Relaxed structures from a DFT study of these cases:
- a Si dangling bond (backed by three Si) with N in place of the Si near the interface of Al2O3 on Si(001)
- a Si dangling bond (backed by three Si) near the interface of Al2O3 on Si(001)

They can include metastable forms and reference structures, such as a clean host or a free molecule. Learned potentials proposed many of the starting structures, and made any amorphous part.

A periodic cell (Al54H3NO93Si103, charge -2), relaxed in r2SCAN:
254
Lattice="10.8885 0 0 0 10.8885 0 0.0498 0.3116 31.9149" pbc="T T T"
O 3.997 7.151 0.065
Si 0.231 5.321 0.507
Si 5.18 6.096 0.513
Si 8.348 2.594 0.57
Si 10.534 0.345 0.676
Si 2.546 3.229 0.7
Si 3.027 8.306 0.728
Si 6.253 10.186 0.667
N 7.543 8.954 1.147
Si 1.328 7.015 1.784
Si 6.853 7.366 1.786
Si 9.095 9.633 1.825
Si 6.888 1.315 1.864
Si 1.34 1.543 1.924
Si 9.533 4.229 1.856
Si 4.125 4.447 1.952
Si 4.33 9.678 2.03
Si 5.478 2.873 3.104
Si 8.168 5.76 3.056
Si 10.746 8.355 3.063
Si 2.808 0.198 3.187
Si 10.856 2.896 3.3
Si 2.676 5.713 3.287
Si 8.192 0.189 3.426
Si 5.489 8.294 3.462
Si 6.83 4.311 4.452
Si 1.323 9.707 4.458
Si 4.12 1.577 4.571
Si 1.359 4.283 4.617
Si 9.524 6.994 4.56
Si 9.563 1.561 4.709
Si 4.049 6.971 4.709
Si 6.837 9.696 4.755
Si 0.063 0.16 5.945
Si 2.748 2.909 5.943
Si 8.156 2.975 5.931
Si 5.468 5.579 5.931
Si 10.881 5.652 5.949
Si 2.67 8.385 5.937
Si 5.44 0.219 5.989
Si 8.223 8.316 6.018
Si 1.4 1.532 7.321
Si 6.82 1.587 7.327
Si 4.112 4.251 7.314
Si 9.531 4.291 7.324
Si 6.819 6.948 7.325
Si 1.36 7.007 7.326
Si 4.056 9.725 7.319
Si 9.593 9.708 7.33
Si 2.756 5.631 8.649
Si 5.442 8.342 8.648
Si 2.73 0.179 8.704
Si 8.209 0.202 8.652
Si 5.454 2.917 8.692
Si 10.898 2.893 8.656
Si 8.187 5.628 8.701
Si 0.03 8.359 8.702
Si 4.107 1.535 10.034
Si 1.387 4.26 10.006
Si 4.117 6.968 10.046
Si 9.546 7.015 10.046
Si 6.846 9.701 10
Si 9.555 1.536 10.069
Si 6.833 4.26 10.057
Si 1.376 9.706 10.087
Si 5.517 0.2 11.342
Si 0.032 5.644 11.346
Si 2.724 2.875 11.362
Si 8.162 2.881 11.418
Si 5.519 5.644 11.418
Si 2.747 8.316 11.399
Si 8.189 8.355 11.409
Si 10.904 0.176 11.456
Si 4.148 4.2 12.673
Si 9.527 4.317 12.687
Si 4.179 9.703 12.651
Si 1.394 1.547 12.802
Si 6.823 1.504 12.823
Si 1.37 6.956 12.767
Si 6.894 6.991 12.836
Si 9.507 9.709 12.835
Si 10.834 2.968 14.027
Si 2.81 5.541 13.979
Si 2.852 11.012 14.025
Si 5.441 2.879 14.142
Si 10.87 8.297 14.14
Si 5.519 8.438 14.078
Si 8.264 5.598 14.201
Si 8.141 0.178 14.261
Si 4.147 6.982 15.242
Si 1.438 4.206 15.342
Si 1.448 9.683 15.344
Si 4.096 1.484 15.536
Si 9.498 1.684 15.506
Si 6.827 4.209 15.517
Si 9.596 6.958 15.67
Si 6.764 9.695 15.697
Si 0.472 0.622 16.377
Si 2.152 2.296 16.526
Si 5.69 5.92 16.624
Si 2.675 8.145 16.595
Si 0.524 5.823 16.732
Si 7.956 2.74 17.018
Si 7.968 8.108 17.009
Si 5.595 0.44 17.059
O 1.576 7.032 17.178
O 6.841 6.919 17.312
O 6.969 1.392 17.508
H 4.896 5.38 17.748
H 0.167 0.334 17.816
O 3.59 8.725 17.792
O 2.187 2.373 18.207
O 0.444 5.054 18.194
O 8.511 8.753 18.395
O 8.284 3.34 18.469
O 5.208 0.375 18.722
Al 1.618 0.857 19.233
Al 1.075 3.624 19.21
O 1.504 10.03 19.298
Al 7.029 0.887 19.377
Al 3.728 8.273 19.444
O 8.792 0.605 19.6
O 2.515 4.665 19.596
O 5.426 7.608 19.625
O 0.359 2.052 19.689
Al 1.169 6.046 19.72
O 5.44 4.68 19.835
O 7.933 5.603 19.862
Al 8.655 9.633 19.923
Al 6.271 6.149 20.023
O 2.256 7.471 20.011
Al 7.636 3.764 20.127
O 10.7 7.206 20.091
O 6.59 2.279 20.32
O 6.918 10.169 20.327
Al 4.448 0.217 20.393
Al 0.865 8.776 20.353
O 2.902 1.062 20.48
Al 9.847 1.592 20.622
Al 3.919 4.414 20.573
O 0.287 4.675 20.56
Al 9.134 6.622 20.694
O 4.285 9.411 20.692
O 10.174 9.62 20.818
Al 6.022 8.726 20.961
O 8.09 8.096 21.086
O 9.081 3.124 21.161
O 4.148 3.028 21.648
O 6.134 6.577 21.793
O 5.228 0.722 21.928
Al 2.821 1.888 22.044
O 3.428 5.481 22.01
O 10.614 0.924 22.056
Al 5.867 2.483 22.066
O 6.942 4.035 22.064
Al 10.456 4.425 22.129
O 1.39 9.199 22.12
O 9.104 5.683 22.232
O 1.537 3.102 22.38
Al 10.658 10.026 22.522
O 6.22 9.124 22.734
Al 4.679 6.442 22.755
O 7.385 1.648 22.906
Al 8.226 8.425 22.882
Al 6.677 10.916 22.906
Al 8.343 3.102 22.963
Al 2.199 4.625 22.982
O 0.744 5.587 23.053
Al 7.24 5.559 23.093
O 10.014 8.286 23.189
O 2.184 0.881 23.33
O 4.003 7.939 23.266
O 8.357 10.192 23.272
O 10.088 3.165 23.445
Al 2.447 8.744 23.406
Al 0.448 1.809 23.51
Al 10.925 6.968 23.948
O 5.33 2.707 24.008
O 5.503 5.552 24.005
O 7.668 7.137 23.957
O 7.974 4.332 24.306
Al 5 9.16 24.277
O 10.767 10.8 24.259
O 3.017 4.104 24.436
O 5.75 10.81 24.505
O 1.488 7.816 24.577
Al 4.777 4.184 24.731
O 3.22 9.74 24.715
Al 9.15 10.456 24.853
Al 2.152 0.42 25.086
Al 5.093 1.396 25.122
O 1.064 2.046 25.306
O 10.291 6.122 25.361
Al 8.901 5.035 25.588
Al 7.419 7.66 25.647
O 3.455 1.539 25.707
O 5.732 8.283 25.657
O 8.59 9.012 25.72
Al 2.364 3.126 25.877
O 8.553 0.571 26.204
Al 2.027 8.407 26.203
O 7.744 6.072 26.431
O 1.465 10.192 26.448
O 4.515 4.291 26.511
O 5.862 1.936 26.636
O 1.892 4.856 26.583
O 9.893 4.191 26.812
O 3.497 7.41 26.772
Al 0.316 5.696 26.926
Al 3.434 5.669 27.099
Al 7.365 1.319 27.227
O 0.84 7.474 27.183
Al 5.213 8.092 27.436
Al 8.269 9.716 27.389
O 7.277 8.254 27.689
O 2.822 2.826 27.811
Al 4.753 2.813 27.763
Al 0.446 10.841 27.764
Al 9.688 2.947 27.997
O 9.982 9.685 27.968
O 7.969 2.633 28.177
O 5.665 6.498 28.23
Al 7.643 6.554 28.156
O 10.622 1.49 28.334
O 7.119 10.842 28.285
O 4.754 9.39 28.445
O 9.477 6.844 28.492
Al 10.687 8.09 28.484
O 0.548 5.175 28.691
Al 1.94 4.15 28.934
O 3.342 5.252 28.882
O 4.507 1.284 28.959
O 5.621 3.768 29.002
O 1.815 10.913 28.962
Al 2.76 1.487 29.054
O 7.982 5.207 29.282
Al 5.565 10.651 29.277
Al 5.032 5.404 29.448
Al 7.314 3.622 29.547
Al 9.835 5.381 29.613
O 9.901 3.49 29.682
O 1.636 2.64 29.925
O 0.617 8.53 29.884
Al 10.827 2.044 30.218
Al 1.378 9.925 30.407
O 0.298 0.369 31.018
O 5.594 5.676 31.03
O 6.041 10.567 30.972
O 10.29 6.034 31.138
O 7.511 3.165 31.17
H 3.424 2.915 31.536
O 2.627 9.695 31.518
O 9.747 1.983 31.866
O 1.492 4.582 31.906

A periodic cell (Al54H3NO93Si103, charge -1, net moment 1 μB), relaxed in r2SCAN:
254
Lattice="10.8885 0 0 0 10.8885 0 0.0498 0.3116 31.9149" pbc="T T T"
O 1.433 4.262 0.004
O 3.992 7.151 0.062
Si 0.225 5.317 0.503
Si 5.178 6.099 0.5
Si 8.35 2.599 0.56
Si 10.53 0.35 0.653
Si 2.542 3.218 0.686
Si 3.02 8.306 0.719
Si 6.251 10.189 0.662
N 7.546 8.958 1.149
Si 1.329 7.01 1.777
Si 6.854 7.369 1.782
Si 9.093 9.635 1.828
Si 6.889 1.322 1.856
Si 1.34 1.533 1.921
Si 9.53 4.226 1.854
Si 4.125 4.436 1.939
Si 4.325 9.673 2.023
Si 5.478 2.868 3.101
Si 8.167 5.753 3.058
Si 10.753 8.347 3.065
Si 2.812 0.192 3.188
Si 10.856 2.893 3.297
Si 2.676 5.705 3.28
Si 8.185 0.195 3.426
Si 5.485 8.295 3.459
Si 6.825 4.306 4.45
Si 1.325 9.707 4.457
Si 4.118 1.577 4.57
Si 1.358 4.281 4.612
Si 9.52 6.992 4.558
Si 9.56 1.564 4.707
Si 4.043 6.969 4.7
Si 6.833 9.697 4.751
Si 0.058 0.161 5.946
Si 2.743 2.91 5.943
Si 8.153 2.975 5.933
Si 5.461 5.579 5.93
Si 10.881 5.647 5.948
Si 2.664 8.382 5.936
Si 5.437 0.216 5.992
Si 8.216 8.318 6.015
Si 1.396 1.531 7.319
Si 6.818 1.586 7.326
Si 4.108 4.25 7.313
Si 9.528 4.289 7.324
Si 6.815 6.947 7.322
Si 1.357 7.003 7.325
Si 4.051 9.721 7.316
Si 9.588 9.706 7.329
Si 5.439 8.339 8.648
Si 2.726 0.176 8.703
Si 8.207 0.197 8.653
Si 5.451 2.917 8.692
Si 10.894 2.893 8.658
Si 2.752 5.629 8.652
Si 8.182 5.626 8.701
Si 0.026 8.358 8.702
Si 4.102 1.535 10.03
Si 1.382 4.26 10.006
Si 4.112 6.968 10.047
Si 9.542 7.013 10.043
Si 6.84 9.701 10
Si 9.55 1.535 10.068
Si 6.828 4.259 10.058
Si 1.372 9.704 10.086
Si 5.509 0.199 11.344
Si 0.026 5.641 11.348
Si 2.721 2.875 11.364
Si 8.158 2.881 11.421
Si 5.515 5.642 11.421
Si 2.742 8.316 11.402
Si 8.183 8.354 11.411
Si 10.897 0.171 11.458
Si 4.144 4.2 12.675
Si 9.524 4.314 12.691
Si 4.173 9.704 12.655
Si 1.389 1.545 12.797
Si 6.817 1.503 12.822
Si 1.365 6.954 12.768
Si 6.888 6.99 12.837
Si 9.502 9.705 12.836
Si 10.83 2.965 14.035
Si 2.806 5.54 13.987
Si 2.845 11.011 14.034
Si 5.436 2.88 14.146
Si 10.863 8.295 14.147
Si 5.514 8.439 14.085
Si 8.259 5.594 14.208
Si 8.136 0.171 14.262
Si 4.141 6.983 15.246
Si 1.434 4.205 15.348
Si 1.436 9.685 15.351
Si 4.094 1.484 15.542
Si 9.493 1.677 15.508
Si 6.819 4.208 15.523
Si 9.591 6.954 15.674
Si 6.76 9.692 15.703
Si 0.46 0.619 16.392
Si 2.151 2.294 16.544
Si 5.68 5.918 16.633
Si 2.67 8.147 16.604
Si 0.519 5.818 16.746
Si 7.951 2.738 17.027
Si 7.966 8.107 17.017
Si 5.59 0.438 17.074
O 1.569 7.031 17.169
O 6.839 6.916 17.3
O 6.965 1.389 17.507
H 0.156 0.334 17.828
H 4.883 5.38 17.755
O 3.593 8.722 17.793
O 2.19 2.364 18.218
O 0.446 5.047 18.201
O 8.514 8.753 18.395
O 8.284 3.343 18.47
O 5.201 0.374 18.726
Al 1.076 3.623 19.229
Al 1.621 0.853 19.257
O 1.507 10.028 19.289
Al 7.031 0.885 19.388
Al 3.738 8.268 19.447
O 8.794 0.605 19.6
O 2.518 4.662 19.598
O 5.436 7.609 19.614
O 0.359 2.049 19.692
Al 1.174 6.044 19.736
O 5.44 4.683 19.832
O 7.935 5.606 19.861
Al 8.657 9.633 19.927
Al 6.272 6.149 20.029
O 2.261 7.469 20.006
Al 7.637 3.767 20.136
O 10.704 7.204 20.092
O 6.591 2.281 20.32
O 6.918 10.165 20.319
Al 4.451 0.21 20.406
Al 0.869 8.776 20.353
O 2.906 1.056 20.492
Al 9.845 1.591 20.628
Al 3.922 4.414 20.577
O 0.291 4.673 20.568
Al 9.136 6.623 20.697
O 4.29 9.403 20.696
O 10.179 9.623 20.813
Al 6.03 8.717 20.966
O 8.094 8.1 21.085
O 9.082 3.124 21.161
O 4.152 3.027 21.648
O 6.133 6.589 21.791
O 5.234 0.721 21.932
O 3.429 5.481 22.011
O 10.618 0.923 22.057
Al 2.828 1.89 22.054
Al 5.869 2.484 22.071
O 6.944 4.039 22.061
Al 10.458 4.428 22.138
O 1.394 9.199 22.115
O 9.105 5.684 22.232
O 1.545 3.103 22.386
Al 10.661 10.025 22.523
O 6.23 9.126 22.736
Al 4.679 6.445 22.756
O 7.388 1.652 22.906
Al 8.228 8.429 22.884
Al 6.684 10.918 22.913
Al 8.346 3.104 22.966
Al 2.201 4.628 22.988
O 0.746 5.591 23.054
Al 7.242 5.561 23.096
O 10.017 8.287 23.184
O 2.186 0.877 23.329
O 4.007 7.943 23.263
O 8.365 10.197 23.272
O 10.091 3.165 23.446
Al 2.451 8.747 23.404
Al 0.45 1.807 23.512
Al 0.04 6.973 23.948
O 5.33 2.71 24.004
O 5.508 5.554 24.001
O 7.672 7.138 23.957
O 7.977 4.334 24.306
Al 5.004 9.162 24.278
O 10.774 10.799 24.259
O 3.019 4.117 24.447
O 5.756 10.81 24.507
O 1.492 7.818 24.574
Al 4.783 4.187 24.732
O 3.224 9.739 24.716
Al 9.157 10.456 24.854
Al 2.156 0.417 25.083
Al 5.096 1.397 25.118
O 1.066 2.044 25.306
O 10.297 6.125 25.36
Al 8.905 5.04 25.586
Al 7.423 7.662 25.646
O 3.458 1.538 25.696
O 5.736 8.285 25.656
O 8.598 9.011 25.72
Al 2.37 3.118 25.874
O 8.56 0.569 26.206
Al 2.032 8.41 26.199
O 7.748 6.076 26.43
O 1.469 10.193 26.446
O 4.529 4.296 26.511
O 5.864 1.934 26.632
O 1.897 4.842 26.616
O 9.896 4.197 26.809
O 3.501 7.413 26.767
Al 0.316 5.703 26.927
Al 3.451 5.674 27.096
Al 7.368 1.317 27.224
O 0.845 7.478 27.183
Al 5.218 8.097 27.434
Al 8.275 9.718 27.389
O 7.278 8.26 27.688
O 2.838 2.816 27.796
Al 4.764 2.816 27.76
Al 0.448 10.847 27.754
Al 9.686 2.951 27.987
O 9.988 9.69 27.971
O 7.969 2.635 28.17
O 5.667 6.501 28.226
Al 7.644 6.559 28.154
O 10.626 1.498 28.325
O 7.124 10.844 28.287
O 4.754 9.39 28.449
O 9.476 6.853 28.495
Al 10.691 8.094 28.484
O 0.542 5.185 28.694
Al 1.942 4.155 28.875
O 3.349 5.252 28.875
O 4.515 1.285 28.963
Al 2.768 1.49 29.046
O 5.626 3.768 29.003
O 1.817 10.919 28.957
O 7.982 5.212 29.282
Al 5.569 10.653 29.271
Al 5.035 5.403 29.44
Al 7.32 3.625 29.539
Al 9.833 5.386 29.608
O 9.895 3.492 29.676
O 1.642 2.656 29.902
O 0.618 8.527 29.891
Al 10.838 2.053 30.191
Al 1.379 9.928 30.395
O 0.298 0.378 31.005
O 5.596 5.679 31.024
O 6.043 10.566 30.972
O 10.28 6.031 31.143
O 7.506 3.17 31.169
H 3.416 2.899 31.526
O 2.616 9.704 31.525
O 9.75 1.993 31.864

A periodic cell (Al54H3NO93Si103), relaxed in r2SCAN:
254
Lattice="10.8885 0 0 0 10.8885 0 0.0498 0.3116 31.9149" pbc="T T T"
O 1.428 4.255 0.008
O 3.987 7.15 0.056
Si 8.351 2.6 0.549
Si 0.223 5.313 0.495
Si 5.177 6.1 0.486
Si 10.527 0.351 0.633
Si 2.541 3.209 0.668
Si 3.015 8.305 0.708
Si 6.25 10.189 0.653
N 7.546 8.957 1.146
Si 6.888 1.324 1.845
Si 9.53 4.222 1.847
Si 1.329 7.006 1.766
Si 6.854 7.369 1.77
Si 9.092 9.633 1.819
Si 1.341 1.524 1.91
Si 4.124 4.428 1.922
Si 4.322 9.669 2.012
Si 5.476 2.862 3.092
Si 8.166 5.745 3.05
Si 10.756 8.341 3.058
Si 2.813 0.187 3.18
Si 10.857 2.887 3.287
Si 2.675 5.698 3.267
Si 8.181 0.194 3.415
Si 5.482 8.293 3.449
Si 6.821 4.3 4.441
Si 1.326 9.705 4.448
Si 9.518 6.989 4.548
Si 4.116 1.574 4.561
Si 1.357 4.276 4.601
Si 9.557 1.563 4.695
Si 4.038 6.965 4.686
Si 6.831 9.694 4.739
Si 0.053 0.158 5.94
Si 2.738 2.909 5.937
Si 8.151 2.972 5.927
Si 5.456 5.576 5.923
Si 10.88 5.64 5.941
Si 2.66 8.377 5.929
Si 5.435 0.211 5.988
Si 8.211 8.317 6.008
Si 1.392 1.526 7.312
Si 6.818 1.581 7.319
Si 4.106 4.246 7.307
Si 9.527 4.283 7.316
Si 6.811 6.944 7.314
Si 1.356 6.997 7.318
Si 4.048 9.714 7.307
Si 9.585 9.7 7.322
Si 5.438 8.334 8.649
Si 2.723 0.169 8.7
Si 8.206 0.189 8.654
Si 5.45 2.914 8.69
Si 10.89 2.888 8.658
Si 2.749 5.623 8.653
Si 8.178 5.62 8.699
Si 0.024 8.353 8.7
Si 4.099 1.532 10.025
Si 1.377 4.256 10.005
Si 4.108 6.965 10.047
Si 9.539 7.007 10.04
Si 6.835 9.697 10
Si 9.546 1.53 10.067
Si 6.825 4.254 10.058
Si 1.369 9.698 10.083
Si 5.501 0.196 11.351
Si 2.72 2.872 11.368
Si 8.155 2.877 11.428
Si 0.02 5.634 11.355
Si 5.511 5.636 11.428
Si 2.739 8.314 11.409
Si 8.18 8.349 11.416
Si 10.891 0.161 11.462
Si 4.141 4.194 12.681
Si 9.522 4.307 12.7
Si 4.167 9.701 12.663
Si 1.385 1.537 12.795
Si 6.813 1.497 12.827
Si 1.361 6.948 12.772
Si 6.883 6.986 12.841
Si 9.498 9.697 12.841
Si 2.803 5.533 14.001
Si 10.827 2.956 14.05
Si 5.511 8.435 14.097
Si 2.837 11.005 14.051
Si 5.431 2.876 14.158
Si 8.254 5.586 14.221
Si 10.859 8.288 14.161
Si 8.132 0.16 14.271
Si 4.135 6.982 15.255
Si 1.43 4.199 15.362
Si 1.424 9.684 15.365
Si 9.486 1.668 15.515
Si 6.811 4.204 15.535
Si 4.09 1.479 15.555
Si 9.586 6.946 15.685
Si 6.755 9.688 15.715
Si 0.446 0.613 16.414
Si 2.149 2.288 16.567
Si 5.67 5.913 16.646
Si 2.663 8.147 16.617
Si 0.513 5.809 16.763
Si 7.945 2.733 17.041
Si 7.963 8.102 17.028
Si 5.584 0.433 17.094
O 1.561 7.028 17.163
O 6.837 6.91 17.293
O 6.96 1.384 17.51
H 0.136 0.325 17.844
H 4.872 5.376 17.767
O 3.596 8.718 17.796
O 2.196 2.353 18.233
O 0.447 5.036 18.21
O 8.516 8.75 18.397
O 8.283 3.344 18.475
O 5.194 0.369 18.735
Al 1.625 0.847 19.285
Al 1.076 3.619 19.251
O 1.509 10.024 19.28
Al 7.033 0.879 19.406
Al 3.748 8.26 19.453
O 8.795 0.602 19.603
O 2.521 4.658 19.601
O 5.447 7.607 19.605
O 0.358 2.044 19.695
O 5.441 4.682 19.83
Al 1.18 6.039 19.756
O 7.938 5.606 19.863
Al 8.659 9.628 19.936
Al 6.275 6.147 20.035
O 2.267 7.465 20.003
O 10.709 7.199 20.095
Al 7.636 3.767 20.15
O 6.59 2.28 20.324
O 6.917 10.158 20.319
Al 4.453 0.2 20.424
Al 0.873 8.774 20.355
O 2.908 1.047 20.509
Al 9.844 1.588 20.636
Al 3.926 4.411 20.584
O 0.295 4.668 20.578
Al 9.141 6.62 20.704
O 4.296 9.392 20.705
O 10.186 9.622 20.811
Al 6.038 8.704 20.976
O 8.1 8.099 21.087
O 9.083 3.122 21.165
O 4.157 3.023 21.649
O 6.132 6.599 21.79
O 5.24 0.717 21.94
O 3.432 5.479 22.014
O 10.623 0.92 22.058
Al 2.832 1.891 22.067
Al 5.872 2.482 22.078
O 6.946 4.041 22.061
O 1.401 9.197 22.113
Al 10.463 4.428 22.15
O 9.108 5.68 22.236
O 1.551 3.105 22.392
Al 10.666 10.022 22.525
O 6.239 9.124 22.741
Al 4.681 6.445 22.76
O 7.392 1.651 22.908
Al 8.233 8.429 22.889
Al 6.692 10.916 22.921
Al 8.35 3.103 22.971
Al 2.205 4.629 22.996
O 0.75 5.592 23.057
Al 7.247 5.56 23.101
O 10.023 8.287 23.183
O 2.186 0.873 23.332
O 4.012 7.944 23.264
O 8.375 10.197 23.271
Al 2.457 8.748 23.405
Al 0.451 1.8 23.52
O 10.095 3.161 23.45
O 5.332 2.71 24.002
O 5.514 5.552 23.999
Al 0.045 6.975 23.951
O 7.678 7.136 23.958
O 7.98 4.332 24.308
Al 5.008 9.161 24.28
O 10.78 10.798 24.261
O 3.021 4.124 24.458
O 5.766 10.808 24.512
O 1.498 7.82 24.575
Al 4.79 4.187 24.734
O 3.232 9.741 24.714
Al 9.164 10.455 24.856
Al 2.162 0.411 25.083
Al 5.102 1.395 25.116
O 1.069 2.039 25.312
O 10.303 6.126 25.362
Al 8.908 5.043 25.586
Al 7.427 7.662 25.647
O 3.464 1.534 25.688
O 5.74 8.283 25.657
O 8.603 9.011 25.721
Al 2.377 3.108 25.874
O 8.569 0.569 26.207
Al 2.036 8.407 26.201
O 7.753 6.076 26.431
O 1.475 10.19 26.444
O 4.542 4.298 26.512
O 5.868 1.932 26.629
O 1.902 4.827 26.647
O 9.9 4.2 26.808
O 3.505 7.412 26.764
Al 0.316 5.706 26.931
Al 3.466 5.675 27.096
Al 7.371 1.314 27.219
O 0.849 7.478 27.186
Al 5.222 8.098 27.433
Al 8.281 9.716 27.39
O 7.279 8.261 27.689
Al 0.451 10.85 27.743
O 2.852 2.806 27.783
Al 4.773 2.815 27.757
Al 9.684 2.951 27.978
O 9.994 9.692 27.973
O 7.97 2.634 28.164
O 5.668 6.499 28.222
Al 7.646 6.561 28.153
O 10.63 1.501 28.316
O 7.128 10.844 28.285
O 9.475 6.858 28.498
Al 10.695 8.094 28.487
O 4.753 9.386 28.451
O 0.537 5.192 28.699
Al 1.943 4.16 28.828
O 3.355 5.25 28.872
O 4.521 1.284 28.964
Al 2.776 1.49 29.038
O 5.631 3.764 29.003
O 1.818 10.921 28.952
O 7.982 5.214 29.282
Al 5.572 10.653 29.263
Al 5.04 5.399 29.433
Al 7.326 3.623 29.532
Al 9.831 5.388 29.603
O 9.889 3.49 29.672
O 1.647 2.665 29.884
O 0.617 8.522 29.9
Al 10.848 2.058 30.167
Al 1.38 9.928 30.383
O 0.298 0.384 30.994
O 5.6 5.679 31.019
O 6.045 10.562 30.968
O 10.267 6.027 31.146
O 7.501 3.171 31.166
H 3.417 2.888 31.515
O 2.608 9.713 31.528
O 9.748 1.995 31.864
